Relaxed surfaces of Zr2NbSi2 (P4/mbm)

Miller indices refer to the conventional cell with roughly a = 6.9 Å, c = 3.8 Å. A slab's termination, or an adsorbate's site, needn't be the most stable one. Unless it was free, the lattice is the bulk crystal's, which may come from another functional.

A (211) slab (20 Nb, 40 Si and 40 Zr atoms), relaxed in r2SCAN:
100
Lattice="10.1765 0 0 -4.6541 14.6681 0 0 0 26.8932" pbc="T T F"
Nb 1.754 0.552 7.929
Si -1.478 7.187 8.315
Si 1.274 14.511 8.291
Si 4.693 3.489 8.387
Zr 1.195 6.749 8.439
Si -2.715 10.811 8.362
Zr 3.968 14.076 8.43
Zr 6.409 5.764 8.714
Zr -1.014 13.051 8.69
Si -0.388 1.916 8.78
Nb -0.897 4.594 8.816
Zr 4.689 10.679 8.836
Nb 1.91 11.93 8.838
Si -3.821 12.899 8.85
Zr 1.92 3.365 8.892
Si 3.603 5.519 8.938
Si 2.32 9.287 8.865
Zr 7.003 2.308 9.17
Zr -0.423 9.629 9.193
Nb 4.028 1.285 9.703
Nb 6.957 8.669 9.854
Zr 4.015 7.65 10.573
Zr 1.248 0.291 10.654
Si 8.654 0.752 10.762
Si 7.5 4.398 10.789
Si 1.249 8.097 10.77
Si 0.084 11.726 10.798
Nb 1.809 5.426 11.046
Zr -1.065 6.703 11.012
Nb 4.557 12.748 11.03
Zr 1.685 14.035 11.011
Zr -2.711 11.506 11.134
Zr 4.722 4.17 11.152
Si 6.332 6.466 11.349
Si 2.422 2.761 11.396
Si 5.177 10.095 11.359
Si -1.074 13.785 11.368
Zr -0.378 3.178 11.488
Zr 2.377 10.517 11.496
Nb 6.901 2.198 12.265
Nb -0.523 9.528 12.265
Zr 6.769 8.522 13.046
Zr 4.019 1.19 13.054
Si 0.066 5.272 13.141
Si 3.999 8.922 13.125
Si 2.822 12.607 13.14
Si 1.244 1.601 13.158
Zr 9.11 0.204 13.378
Nb 4.576 6.295 13.447
Zr 1.692 7.542 13.374
Nb -2.839 13.629 13.447
Zr 7.459 5.049 13.519
Zr 0.042 12.386 13.515
Si -2.268 10.99 13.735
Si 5.153 3.669 13.768
Zr 2.383 4.069 13.847
Si -1.091 7.319 13.752
Zr 5.133 11.401 13.839
Si 1.676 14.652 13.753
Nb -0.501 3.062 14.628
Nb 2.251 10.393 14.628
Zr 6.774 2.074 15.397
Zr -0.647 9.413 15.405
Si 3.975 2.496 15.534
Si 2.82 6.125 15.545
Si 6.729 9.83 15.497
Si 5.571 13.474 15.525
Zr 4.429 8.42 15.742
Zr 1.686 1.085 15.759
Nb 7.342 7.165 15.847
Zr 0.04 5.888 15.881
Zr 2.813 13.224 15.882
Nb -0.059 14.511 15.863
Si 9.068 0.864 16.095
Si 7.902 4.494 16.123
Si 1.651 8.192 16.104
Si 0.498 11.838 16.131
Zr -2.272 12.3 16.239
Zr 5.136 4.941 16.32
Nb 2.195 3.922 17.039
Nb 5.124 11.305 17.191
Zr -0.602 2.962 17.7
Zr 2.149 10.283 17.723
Si 6.832 3.303 18.028
Si 5.548 7.072 17.955
Zr 7.232 9.225 18.001
Si -1.858 14.36 18.043
Nb 7.242 0.661 18.055
Zr 4.462 1.912 18.057
Nb -0.128 7.997 18.077
Si -0.637 10.675 18.113
Zr 2.742 6.827 18.179
Zr 5.512 14.207 18.203
Si 1.69 1.78 18.532
Zr 7.957 5.842 18.454
Si 4.459 9.102 18.506
Zr 0.53 13.183 18.464
Si 0.453 5.403 18.578
Si 3.224 12.748 18.602
Nb -2.779 12.038 18.964

A (211) slab (10 Nb, 20 Si and 20 Zr atoms), relaxed in r2SCAN with the first 17 atoms held:
50
Lattice="7.8366 0 0 -3.5856 9.5239 0 0 0 26.1216" pbc="T T F"
Zr -1.625 6.162 11.004
Zr 2.291 2.939 11.132
Nb -1.46 9.313 11.068
Si 4.395 1.262 11.369
Si -0.419 3.649 11.364
Zr 1.397 8.04 11.486
Nb 3.355 5.689 12.257
Zr 5.313 3.337 13.029
Si 5.899 0.591 13.145
Si -0.708 7.728 13.151
Nb 0.333 2.064 13.447
Zr 4.419 8.438 13.383
Zr 0.498 5.215 13.511
Si 2.603 3.538 13.748
Si -2.212 5.924 13.743
Zr 3.189 0.791 13.864
Nb 1.562 7.964 14.636
Nb 6.696 1.447 7.923
Si -1.94 5.597 8.292
Si 2.926 3.176 8.37
Zr -2.481 8.274 8.436
Zr 0.235 3.981 8.687
Nb 0.269 7.084 8.818
Si 2.592 8.487 8.775
Zr 3.993 0.593 8.871
Si 1.344 1.409 8.851
Zr 3.229 5.754 9.163
Nb 5.223 3.305 9.686
Zr 7.122 1.057 10.654
Si 1.096 5.471 10.786
Si 4.086 7.835 10.769
Zr 3.516 5.607 15.398
Si 1.106 0.477 15.547
Si 4.101 2.841 15.52
Zr 6.219 1.182 15.746
Nb -1.465 4.353 15.845
Zr -1.273 7.484 15.878
Si 0.848 5.812 16.122
Si 3.842 8.185 16.108
Zr 1.4 3.069 16.311
Nb 3.384 0.675 17.041
Zr 1.702 7.921 17.705
Si -0.761 2.71 17.947
Zr 4.453 3.483 18.046
Si 2.339 5.228 18.022
Nb 4.667 6.559 18.063
Zr 0.474 0.167 18.182
Si 5.579 0.961 18.514
Zr -0.433 5.38 18.45
Si -0.973 8.038 18.58

A (201) slab (10 Nb, 20 Si and 20 Zr atoms), relaxed in r2SCAN:
50
Lattice="6.8821 0 0 0 10.1765 0 0 0 26.401" pbc="T T F"
Si 4.357 4.737 7.491
Si 5.966 9.825 7.491
Zr 4.658 1.939 7.876
Zr 5.665 7.027 7.876
Nb 6.829 4.215 8.286
Nb 3.494 9.304 8.286
Zr 1.202 1.248 8.564
Si 2.553 3.588 8.599
Zr 2.239 6.336 8.564
Si 0.888 8.676 8.599
Si 6.035 2.416 10.059
Si 4.288 7.504 10.059
Zr 4.621 4.695 10.316
Zr 5.702 9.784 10.316
Nb 3.439 1.797 10.62
Nb 0.002 6.885 10.62
Zr 1.23 4.015 11.032
Zr 2.211 9.103 11.032
Si 0.86 1.243 11.303
Si 2.581 6.331 11.303
Si 4.293 0.069 12.57
Si 6.031 5.157 12.57
Zr 5.687 2.373 12.83
Zr 4.636 7.461 12.83
Nb 3.441 4.576 13.2
Nb 0 9.664 13.2
Zr 2.246 1.69 13.571
Zr 1.195 6.779 13.571
Si 0.852 3.994 13.831
Si 2.589 9.083 13.831
Si 4.302 2.82 15.098
Si 6.022 7.909 15.098
Zr 4.671 0.049 15.369
Zr 5.652 5.137 15.369
Nb 6.88 2.267 15.781
Nb 3.443 7.355 15.781
Zr 2.261 4.457 16.085
Zr 1.18 9.545 16.085
Si 2.594 1.648 16.342
Si 0.847 6.736 16.342
Si 5.994 0.476 17.802
Zr 4.643 2.816 17.837
Si 4.329 5.564 17.802
Zr 5.68 7.904 17.837
Nb 0.053 4.936 18.115
Nb 3.388 10.025 18.115
Zr 1.217 2.125 18.525
Zr 2.224 7.213 18.525
Si 2.525 4.415 18.91
Si 0.916 9.503 18.91

A (111) slab (16 Nb, 32 Si and 32 Zr atoms), relaxed in r2SCAN:
80
Lattice="9.7327 0 0 0 12.2851 0 0 0 26.8781" pbc="T T F"
Si 6.138 7.675 7.573
Si 8.461 7.675 7.573
Zr 2.433 4.133 8.104
Zr 7.3 10.137 8.064
Si 7.3 0.606 8.164
Si 2.433 6.773 8.236
Nb 0.055 5.792 9.015
Nb 4.811 5.792 9.015
Zr 0.693 8.787 9.007
Zr 4.173 8.787 9.007
Zr 5.583 2.575 9.093
Zr 9.016 2.575 9.093
Nb 4.929 11.933 9.083
Nb 9.67 11.933 9.083
Si 2.433 10.948 9.475
Si 7.3 4.729 9.556
Zr 2.433 1.335 10.054
Zr 7.3 7.427 10.097
Si 1.213 3.819 10.471
Si 3.653 3.819 10.471
Si 6.084 9.953 10.489
Si 8.515 9.953 10.489
Zr 7.3 0.174 10.916
Zr 2.433 6.318 10.941
Si 7.3 2.87 11.202
Si 2.433 9.021 11.174
Nb 0.005 1.867 11.934
Nb 4.861 1.867 11.934
Zr 0.737 11.096 11.933
Zr 4.129 11.096 11.933
Zr 5.602 4.938 11.963
Zr 8.997 4.938 11.963
Nb 0 8.012 11.951
Nb 4.867 8.012 11.951
Si 2.433 0.909 12.692
Si 7.3 7.035 12.728
Zr 2.433 3.596 13.001
Zr 7.3 9.727 13.017
Si 1.216 6.08 13.444
Si 3.651 6.08 13.444
Si 6.082 12.218 13.434
Si 8.517 12.218 13.434
Zr 7.3 2.417 13.877
Zr 2.433 8.571 13.861
Si 2.433 11.263 14.15
Si 7.3 5.104 14.186
Zr 0.735 1.075 14.915
Zr 4.131 1.075 14.915
Nb 4.871 4.146 14.944
Nb 9.728 4.146 14.944
Zr 5.604 7.202 14.946
Zr 8.995 7.202 14.946
Nb 0 10.286 14.927
Nb 4.866 10.286 14.927
Si 2.433 3.143 15.676
Si 7.3 9.277 15.704
Zr 7.3 11.98 15.937
Zr 2.433 5.839 15.962
Si 6.079 2.194 16.407
Si 8.52 2.194 16.407
Si 1.217 8.345 16.389
Si 3.649 8.345 16.389
Zr 7.3 4.678 16.824
Zr 2.433 10.871 16.781
Si 2.433 1.284 17.322
Si 7.3 7.35 17.403
Zr 0.717 3.438 17.785
Zr 4.15 3.438 17.785
Nb 0.063 6.365 17.795
Nb 4.803 6.365 17.795
Nb 4.921 0.221 17.863
Nb 9.678 0.221 17.863
Zr 5.56 9.511 17.871
Zr 9.039 9.511 17.871
Si 7.3 11.525 18.642
Si 2.433 5.407 18.714
Zr 7.3 1.88 18.774
Zr 2.433 8.161 18.814
Si 1.271 10.623 19.305
Si 3.595 10.623 19.305

A (100) slab (8 Nb, 16 Si and 16 Zr atoms), relaxed in r2SCAN:
40
Lattice="3.7483 0 0 0 13.7641 0 0 0 28.7641" pbc="T T F"
Nb 1.874 10.366 7.733
Si 1.874 12.877 8.29
Si 1.874 6.19 8.391
Zr 0 8.099 8.69
Zr 0 0.986 8.841
Zr 0 4.706 9.671
Zr 0 11.482 9.724
Si 1.874 2.552 10.026
Si 1.874 9.429 10.111
Nb 1.874 -0.001 10.946
Nb 1.874 6.895 10.979
Si 1.874 4.301 11.721
Si 1.874 11.165 11.827
Zr 0 2.251 12.136
Zr 0 9.114 12.166
Zr 0 5.659 13.156
Zr 0 12.551 13.177
Si 1.874 0.861 13.521
Si 1.874 7.745 13.541
Nb 1.874 3.448 14.343
Nb 1.874 10.316 14.421
Si 1.874 6.019 15.223
Si 1.874 12.904 15.244
Zr 0 1.213 15.587
Zr 0 8.105 15.608
Zr 0 4.65 16.598
Zr 0 11.513 16.628
Si 1.874 2.599 16.938
Si 1.874 9.463 17.043
Nb 1.874 0.001 17.818
Nb 1.874 6.869 17.786
Si 1.874 4.335 18.653
Si 1.874 11.213 18.738
Zr 0 2.282 19.04
Zr 0 9.059 19.093
Zr 0 12.778 19.923
Zr 0 5.666 20.074
Si 1.874 7.574 20.373
Si 1.874 0.887 20.474
Nb 1.874 3.399 21.032

A (221) slab (12 Nb, 24 Si and 24 Zr atoms), relaxed in r2SCAN:
60
Lattice="9.7327 0 0 4.8664 8.9376 0 0 0 27.2547" pbc="T T F"
Si 12.082 8.407 7.439
Zr 5.659 1.666 7.807
Zr 12.15 5.896 8.254
Si 3.602 3.362 8.472
Si 10.937 3.354 8.527
Nb 9.78 7.941 8.635
Nb 4.712 7.981 8.653
Zr 2.483 0.91 9.032
Si 7.236 7.134 9.277
Si 7.338 2.813 9.494
Zr 5.546 4.911 9.594
Zr 9.042 4.981 9.587
Zr 7.312 0.122 10.163
Nb 9.76 2.024 10.479
Nb 4.86 2.037 10.553
Si 3.653 6.546 10.582
Si 10.947 6.556 10.601
Zr 2.429 4.043 10.99
Si 7.285 5.883 11.537
Si 2.416 1.407 11.609
Zr 5.595 8.101 11.563
Zr 8.984 8.092 11.596
Zr 7.295 3.252 12.191
Si 6.092 0.742 12.616
Si 8.526 0.759 12.613
Nb 4.865 5.207 12.594
Nb 9.726 5.207 12.597
Zr 12.173 7.189 13.042
Si 2.426 0.077 13.626
Zr 4.136 2.307 13.603
Si 12.173 4.549 13.629
Zr 10.463 2.32 13.651
Zr 7.293 6.376 14.213
Si 6.073 3.868 14.641
Si 8.507 3.885 14.639
Nb 4.868 8.357 14.66
Nb 9.739 8.357 14.657
Zr 7.304 1.375 15.063
Si 2.45 3.22 15.646
Zr 4.137 5.463 15.691
Zr 10.481 5.473 15.658
Si 12.181 7.681 15.718
Zr 2.438 0.584 16.265
Nb 9.739 2.59 16.702
Si 6.08 7.019 16.673
Si 8.518 7.008 16.654
Nb 4.839 2.603 16.776
Zr 7.287 4.505 17.091
Zr 10.423 8.583 17.667
Zr 13.92 8.653 17.661
Si 7.261 1.813 17.761
Si 12.23 6.43 17.978
Zr 2.383 3.717 18.223
Nb 5.021 5.583 18.602
Nb 9.685 5.624 18.62
Si 3.662 1.273 18.728
Si 1.264 1.265 18.783
Zr 7.316 7.669 19
Zr 8.94 2.96 19.448
Si 7.383 5.158 19.816

A (210) slab (8 Nb, 16 Si and 16 Zr atoms), relaxed in r2SCAN with the first 16 atoms held:
40
Lattice="3.7483 0 0 0 15.3888 0 0 0 26.8533" pbc="T T F"
Zr 0 6.238 11.201
Si 1.874 4.234 11.809
Si 1.874 8.084 11.817
Nb 1.874 1.539 12.199
Si 1.874 10.382 12.582
Si 1.874 14.233 12.59
Zr 0 12.228 13.198
Zr 0 3.618 13.656
Nb 1.874 6.156 13.738
Zr 0 8.693 13.821
Zr 0 0.083 14.279
Si 1.874 1.929 14.894
Si 1.874 13.467 14.887
Nb 1.874 10.772 15.277
Si 1.874 4.227 15.66
Si 1.874 8.077 15.667
Zr 0 0.785 7.585
Nb 1.874 3.136 7.688
Zr 0 5.563 7.783
Zr 0 12.298 8.33
Si 1.874 10.361 8.681
Si 1.874 14.288 8.656
Nb 1.874 7.636 9.117
Si 1.874 1.196 9.503
Si 1.874 5.01 9.531
Zr 0 3.012 10.147
Zr 0 9.744 10.562
Nb 1.874 12.327 10.635
Zr 0 14.91 10.732
Zr 0 6.052 16.273
Nb 1.874 0.024 16.783
Zr 0 12.841 16.801
Zr 0 2.561 16.922
Zr 0 9.309 17.362
Si 1.874 7.249 17.994
Si 1.874 11.196 17.965
Nb 1.874 4.615 18.179
Si 1.874 1.932 18.817
Si 1.874 13.5 18.752
Zr 0 15.377 19.177

A (310) slab (10 Nb, 20 Si and 20 Zr atoms), relaxed in r2SCAN:
50
Lattice="3.7483 0 0 0 21.763 0 0 0 24.7984" pbc="T T F"
Si 1.874 19.401 7.606
Zr 0 12.969 7.716
Si 1.874 7.048 7.939
Zr 0 9.019 7.875
Si 1.874 1.672 7.987
Nb 1.874 15.213 8.133
Nb 1.874 4.312 8.229
Zr 0 21.27 8.334
Si 1.874 10.934 8.492
Zr 0 17.695 8.503
Zr 0 6.173 9.743
Si 1.874 13.086 9.678
Zr 0 2.628 9.885
Si 1.874 0.544 10.151
Nb 1.874 8.722 10.171
Si 1.874 16.855 10.258
Nb 1.874 19.576 10.261
Zr 0 11.25 10.623
Zr 0 14.796 10.587
Si 1.874 4.337 10.801
Si 1.874 6.526 11.835
Zr 0 21.441 11.926
Zr 0 17.822 12.126
Nb 1.874 2.176 12.399
Si 1.874 10.349 12.36
Nb 1.874 13.058 12.399
Si 1.874 15.766 12.439
Zr 0 8.294 12.672
Zr 0 4.674 12.873
Si 1.874 19.59 12.963
Si 1.874 0.015 13.997
Zr 0 11.32 14.212
Zr 0 14.866 14.175
Nb 1.874 6.54 14.537
Si 1.874 9.26 14.541
Si 1.874 3.809 14.647
Nb 1.874 17.393 14.628
Zr 0 1.725 14.913
Si 1.874 13.03 15.12
Zr 0 19.942 15.056
Zr 0 8.421 16.296
Si 1.874 15.181 16.306
Zr 0 4.846 16.464
Nb 1.874 0.04 16.569
Nb 1.874 10.903 16.665
Si 1.874 2.681 16.811
Zr 0 17.097 16.923
Si 1.874 19.068 16.859
Zr 0 13.146 17.083
Si 1.874 6.715 17.192

A (301) slab (12 Nb, 24 Si and 24 Zr atoms), relaxed in r2SCAN with the first 23 atoms held:
60
Lattice="6.8821 0 0 0 13.1837 0 0 0 26.6873" pbc="T T F"
Nb 3.441 6.196 11.413
Zr 1.209 8.426 11.361
Zr 5.673 3.967 11.466
Si 4.297 1.65 11.661
Si 0.856 5.749 12.144
Zr 2.232 3.433 12.339
Nb 0 1.203 12.392
Zr 4.65 12.157 12.444
Si 6.026 9.84 12.64
Si 2.585 0.756 13.122
Zr 1.209 11.623 13.317
Zr 5.673 7.164 13.423
Nb 3.441 9.393 13.37
Si 4.297 4.847 13.618
Si 0.856 8.946 14.1
Nb 0 4.4 14.348
Zr 2.232 6.63 14.296
Zr 4.65 2.171 14.401
Si 6.026 13.037 14.596
Si 2.585 3.953 15.079
Zr 1.209 1.636 15.274
Nb 3.441 12.59 15.327
Zr 5.673 10.361 15.379
Si 4.356 8.506 7.746
Zr 5.655 10.846 7.706
Nb 3.379 13.102 7.848
Si 0.825 12.554 8.104
Zr 2.221 10.266 8.495
Nb 6.807 8.105 8.614
Si 5.968 3.48 8.7
Zr 4.661 5.811 8.66
Si 2.542 7.555 9.045
Zr 5.695 0.76 9.54
Nb 3.503 2.945 9.468
Zr 1.202 5.236 9.461
Si 4.29 11.66 9.76
Si 0.863 2.598 10.09
Zr 2.223 0.241 10.354
Nb 6.872 11.15 10.422
Zr 4.607 8.96 10.525
Si 6.033 6.676 10.705
Si 2.572 10.744 11.181
Si 4.304 8.033 15.573
Si 0.859 12.114 16.037
Zr 2.278 9.825 16.206
Nb 0.01 7.642 16.273
Zr 4.665 5.363 16.376
Si 6.009 3.017 16.67
Si 2.582 7.141 17.014
Nb 3.405 2.461 17.145
Zr 1.134 4.83 17.191
Zr 5.694 0.354 17.287
Si 4.342 11.217 17.674
Si 0.93 2.135 18.049
Nb 0.057 10.664 18.118
Zr 2.268 13.004 18.069
Zr 4.682 8.515 18.257
Si 6.134 6.265 18.531
Zr 1.089 8.103 18.976
Si 2.54 10.325 19.005
